Relaxed structures: Fm-3m VN(100) on Fm-3m Cs2SnCl6(100)

13 cells of VN(100) on 2 of Cs2SnCl6(100), with [05-1] along [001]; the film is strained by −1.6% and −1.6% in the plane and +1.1% along its normal. The learned potential PET-MAD placed the film on the substrate, for up to three pairs of terminations. DFT then relaxed up to 6 Å on each side of the interface, with the rest of the substrate held and the rest of the film rigid, and the same atoms of each slab alone.

The interface (48 Cl, 16 Cs, 78 N, 8 Sn and 78 V atoms), relaxed in r2SCAN+rVV10:
228
Lattice="7.2744 7.2744 0 -7.2744 7.2744 0 0 0 48" pbc="T T F"
Cl 3.633 3.631 7.084
Cl 3.633 10.906 7.084
Cs -3.644 7.272 7.279
Cs 3.63 7.272 7.279
Cl -5.363 5.366 9.566
Cl -1.912 5.363 9.559
Cl 1.911 5.366 9.566
Cl 5.363 5.363 9.559
Cl -5.368 9.174 9.566
Cl -1.913 9.172 9.562
Cl 1.907 9.174 9.566
Cl 5.361 9.172 9.562
Sn -3.639 10.906 9.55
Sn 3.636 10.906 9.55
Cl -3.634 3.636 12.003
Cl -3.634 10.91 12.003
Cs 0.003 3.636 12.142
Cs 0.003 10.91 12.142
Cs -3.635 7.272 12.2
Cs 3.639 7.272 12.2
Cl -0.003 7.273 12.308
Cl 7.272 7.273 12.308
Sn 0 0 14.764
Cl -1.734 1.734 14.764
Cl 1.734 1.734 14.764
Cl -5.541 5.541 14.764
Cl -1.734 5.541 14.764
Cl 1.734 5.541 14.764
Cl 5.541 5.541 14.764
Sn 0 7.274 14.764
Cl -1.734 9.008 14.764
Cl 1.734 9.008 14.764
Cl 0 0 17.216
Cl 0 7.274 17.216
Cs 0 3.637 17.336
Cs -3.637 7.274 17.336
Cs 3.637 7.274 17.336
Cs 0 10.912 17.336
Cl -3.637 3.637 17.456
Cl 3.637 3.637 17.456
Cl -1.904 1.904 19.908
Cl 1.904 1.904 19.908
Sn -3.637 3.637 19.908
Sn 3.637 3.637 19.908
Cl -5.371 5.371 19.908
Cl -1.904 5.371 19.908
Cl 1.904 5.371 19.908
Cl 5.371 5.371 19.908
Cl -1.904 9.178 19.908
Cl 1.904 9.178 19.908
Cs 0.001 3.63 22.448
Cl -3.633 10.913 22.362
Cl 3.636 10.911 22.362
Cs -3.64 7.277 22.498
Cs 3.653 7.272 22.514
Cs 0.003 10.921 22.471
Cl 0.003 0.002 22.643
Cl 0.003 7.272 22.58
Cl -1.743 5.523 25.002
Cl 1.735 5.525 25.014
Sn -0.007 7.248 25.03
Cl -1.732 8.99 25.03
Cl 1.742 8.97 25.037
Sn 0.026 0.035 25.101
Cl -1.724 1.744 25.087
Cl 1.756 1.76 25.058
Cl -5.513 5.584 25.093
Cl 5.56 5.588 25.13
Cs 0.037 10.886 27.24
Cs 0.01 3.663 27.28
Cl -0.011 7.23 27.514
Cl 0.058 0.06 27.615
N -3.112 10.066 30.348
N -1.454 1.681 30.393
N 1.357 2.282 30.365
N -1.962 4.481 30.378
N 0.802 5.036 30.444
N 3.609 5.617 30.382
N -5.326 6.732 30.428
N -2.575 7.268 30.38
N 3.042 8.402 30.394
N 2.468 11.214 30.361
N 0.255 7.88 30.484
N -0.309 10.641 30.45
N -0.884 13.422 30.476
V 0.256 0.576 30.641
V -4.267 8.429 30.643
V -0.345 3.324 30.703
V 2.539 3.947 30.675
V -3.634 5.559 30.657
V -0.865 6.231 30.675
V 1.912 6.713 30.683
V 4.714 7.295 30.671
V -1.477 8.927 30.679
V 1.408 9.529 30.705
V 4.137 10.099 30.664
V -2.033 11.727 30.69
V 0.821 12.387 30.708
V -1.446 1.727 32.479
V 1.388 2.162 32.458
V -2.04 4.433 32.485
V 0.798 5.156 32.515
V 3.56 5.545 32.485
V -5.446 6.717 32.509
V -2.487 7.318 32.456
V 0.289 7.745 32.546
V 3.066 8.452 32.491
V -3.09 10.119 32.483
V -0.412 10.674 32.506
V 2.552 11.175 32.482
V -0.765 13.468 32.526
N 0.211 0.608 32.642
N -0.279 3.386 32.629
N 2.436 3.892 32.619
N -3.678 5.642 32.594
N -0.918 6.128 32.643
N 4.734 7.268 32.607
N -4.204 8.379 32.584
N -1.402 8.966 32.631
N 1.339 9.529 32.634
N 4.175 10.063 32.648
N -2.007 11.824 32.643
N 1.994 6.753 32.653
N 0.837 12.254 32.66
N 1.406 2.191 34.633
N 3.582 5.545 34.646
N -2.552 7.292 34.623
N 2.552 11.222 34.644
N -1.457 1.691 34.661
N -1.977 4.457 34.661
N 0.788 5.099 34.666
N -5.374 6.713 34.663
N 0.281 7.843 34.68
N 3.029 8.424 34.662
N -3.118 10.096 34.657
N -0.393 10.633 34.664
N -0.826 13.46 34.674
V 0.217 0.653 34.845
V -0.221 3.348 34.834
V 2.358 3.866 34.838
V -3.636 5.66 34.837
V -0.939 6.189 34.84
V 2.044 6.729 34.844
V 4.686 7.218 34.838
V -4.167 8.357 34.849
V -1.441 8.907 34.846
V 1.326 9.65 34.83
V -2.001 11.867 34.84
V 0.84 12.189 34.837
V 4.159 10.039 34.854
N 0.247 0.577 36.785
V -1.432 1.696 36.785
V 1.366 2.256 36.785
N -0.313 3.375 36.785
N 2.485 3.935 36.785
V -1.991 4.494 36.785
V 0.807 5.054 36.785
N -3.67 5.613 36.785
V 3.604 5.613 36.785
N -0.872 6.173 36.785
V -5.349 6.733 36.785
N 1.926 6.733 36.785
V -2.551 7.292 36.785
N 4.724 7.292 36.785
V 0.247 7.852 36.785
N -4.229 8.411 36.785
V 3.045 8.411 36.785
N -1.432 8.971 36.785
N 1.366 9.53 36.785
V -3.11 10.09 36.785
N 4.164 10.09 36.785
V -0.313 10.65 36.785
V 2.485 11.209 36.785
N -1.991 11.769 36.785
N 0.807 12.328 36.785
V -0.872 13.447 36.785
N -1.43 1.693 38.828
N 1.368 2.252 38.828
N -1.989 4.491 38.828
N 0.809 5.05 38.828
N 3.606 5.61 38.828
N -5.347 6.729 38.828
N -2.549 7.288 38.828
N 0.249 7.848 38.828
N 3.047 8.408 38.828
N -3.108 10.086 38.828
N -0.311 10.646 38.828
N 2.487 11.205 38.828
N -0.87 13.444 38.828
V 0.247 0.573 38.964
V -0.312 3.37 38.964
V 2.485 3.93 38.964
V -3.67 5.609 38.964
V -0.872 6.168 38.964
V 1.926 6.728 38.964
V 4.724 7.287 38.964
V -4.229 8.407 38.964
V -1.432 8.966 38.964
V 1.366 9.526 38.964
V 4.164 10.085 38.964
V -1.991 11.764 38.964
V 0.807 12.324 38.964
V -1.433 1.696 40.767
V 1.365 2.256 40.767
V -1.993 4.494 40.767
V 0.805 5.054 40.767
V 3.603 5.613 40.767
V -5.35 6.732 40.767
V -2.552 7.292 40.767
V 0.245 7.851 40.767
V 3.043 8.411 40.767
V -3.112 10.09 40.767
V -0.314 10.649 40.767
V 2.484 11.209 40.767
V -0.874 13.447 40.767
N 0.249 0.578 41.032
N -0.311 3.376 41.032
N 2.487 3.936 41.032
N -3.668 5.614 41.032
N -0.87 6.174 41.032
N 1.928 6.733 41.032
N 4.725 7.293 41.032
N -4.228 8.412 41.032
N -1.43 8.972 41.032
N 1.368 9.531 41.032
N 4.166 10.091 41.032
N -1.989 11.77 41.032
N 0.808 12.329 41.032

The strained slab of Fm-3m VN(100) alone (78 N and 78 V atoms), relaxed in r2SCAN+rVV10:
156
Lattice="7.2744 7.2744 0 -7.2744 7.2744 0 0 0 24" pbc="T T F"
N -1.208 1.747 6.636
N 1.592 2.321 6.648
N -1.773 4.559 6.64
N 3.83 5.67 6.649
N -2.309 7.351 6.647
N 0.468 7.905 6.641
N -2.886 10.158 6.626
N -0.091 10.706 6.645
N 1.052 5.111 6.656
N -5.125 6.8 6.656
N 3.277 8.49 6.657
N 2.724 11.27 6.657
N -0.63 13.506 6.654
V 0.474 0.651 6.93
V -2.867 2.878 6.926
V -0.106 3.425 6.923
V 2.715 3.99 6.922
V -3.444 5.71 6.922
V -0.616 6.196 6.924
V 2.169 6.835 6.93
V 4.952 7.327 6.925
V -3.992 8.484 6.926
V -1.225 9.025 6.924
V 1.565 9.59 6.927
V -1.749 11.831 6.916
V 1.054 12.368 6.937
V -1.173 1.822 8.738
V 1.616 2.301 8.75
V -1.689 4.556 8.748
V 0.944 5.077 8.729
V -2.391 7.344 8.737
V 0.528 7.962 8.74
V 3.29 8.388 8.745
V -2.89 10.114 8.725
V 2.625 11.273 8.739
V -0.731 13.476 8.738
V 3.873 5.742 8.754
V -5.051 6.817 8.751
V -0.028 10.731 8.756
N 0.47 0.613 8.87
N -0.057 3.408 8.9
N 2.717 4.024 8.855
N -3.426 5.62 8.869
N -0.654 6.291 8.871
N 2.128 6.746 8.884
N 4.99 7.406 8.891
N -4.009 8.489 8.903
N -1.192 9.024 8.866
N 1.631 9.579 8.891
N 4.37 10.161 8.857
N -1.78 11.784 8.864
N 1.014 12.454 8.894
N -1.188 1.804 10.911
N 1.606 2.289 10.917
N -1.753 4.55 10.908
N 0.989 5.118 10.887
N 3.854 5.691 10.905
N -5.077 6.824 10.911
N -2.326 7.307 10.9
N 0.5 7.954 10.914
N 3.29 8.418 10.907
N -2.906 10.185 10.894
N -0.064 10.703 10.916
N 2.663 11.303 10.898
N -0.699 13.48 10.896
V 0.45 0.559 11.085
V -0.03 3.441 11.103
V 2.653 4.061 11.091
V -3.461 5.575 11.092
V -0.635 6.312 11.09
V 2.118 6.697 11.092
V 5.028 7.418 11.098
V -3.889 8.512 11.099
V -1.248 9.016 11.091
V 1.721 9.609 11.092
V 4.321 10.165 11.089
V -1.777 11.748 11.095
V 0.978 12.517 11.094
N 0.483 0.642 13.037
V -1.196 1.762 13.037
V 1.602 2.321 13.037
N -2.875 2.881 13.037
N -0.077 3.44 13.037
N 2.721 4 13.037
V -1.756 4.559 13.037
V 1.042 5.119 13.037
N -3.434 5.679 13.037
V 3.84 5.679 13.037
N -0.637 6.238 13.037
V -5.113 6.798 13.037
N 2.161 6.798 13.037
V -2.315 7.357 13.037
N 4.959 7.357 13.037
V 0.483 7.917 13.037
N -3.994 8.476 13.037
V 3.28 8.476 13.037
N -1.196 9.036 13.037
N 1.602 9.596 13.037
V -2.875 10.155 13.037
V -0.077 10.715 13.037
V 2.721 11.274 13.037
N -1.756 11.834 13.037
N 1.042 12.393 13.037
V -0.637 13.513 13.037
N -1.194 1.758 15.081
N 1.604 2.317 15.081
N -1.754 4.556 15.081
N 1.044 5.115 15.081
N 3.842 5.675 15.081
N -5.111 6.794 15.081
N -2.313 7.354 15.081
N 0.485 7.913 15.081
N 3.282 8.473 15.081
N -2.873 10.151 15.081
N -0.075 10.711 15.081
N 2.723 11.271 15.081
N -0.635 13.509 15.081
V 0.483 0.638 15.217
V -2.875 2.876 15.217
V -0.077 3.435 15.217
V 2.721 3.995 15.217
V -3.434 5.674 15.217
V -0.636 6.233 15.217
V 2.161 6.793 15.217
V 4.959 7.352 15.217
V -3.994 8.472 15.217
V -1.196 9.031 15.217
V 1.602 9.591 15.217
V -1.756 11.829 15.217
V 1.042 12.389 15.217
V -1.198 1.761 17.019
V 1.6 2.321 17.019
V -1.757 4.559 17.019
V 1.04 5.119 17.019
V 3.838 5.678 17.019
V -5.115 6.797 17.019
V -2.317 7.357 17.019
V 0.481 7.917 17.019
V 3.279 8.476 17.019
V -2.877 10.155 17.019
V -0.079 10.714 17.019
V 2.719 11.274 17.019
V -0.638 13.512 17.019
N 0.484 0.643 17.284
N -2.873 2.882 17.284
N -0.075 3.441 17.284
N 2.723 4.001 17.284
N -3.433 5.679 17.284
N -0.635 6.239 17.284
N 2.163 6.798 17.284
N 4.961 7.358 17.284
N -3.992 8.477 17.284
N -1.194 9.037 17.284
N 1.604 9.596 17.284
N -1.754 11.835 17.284
N 1.044 12.394 17.284
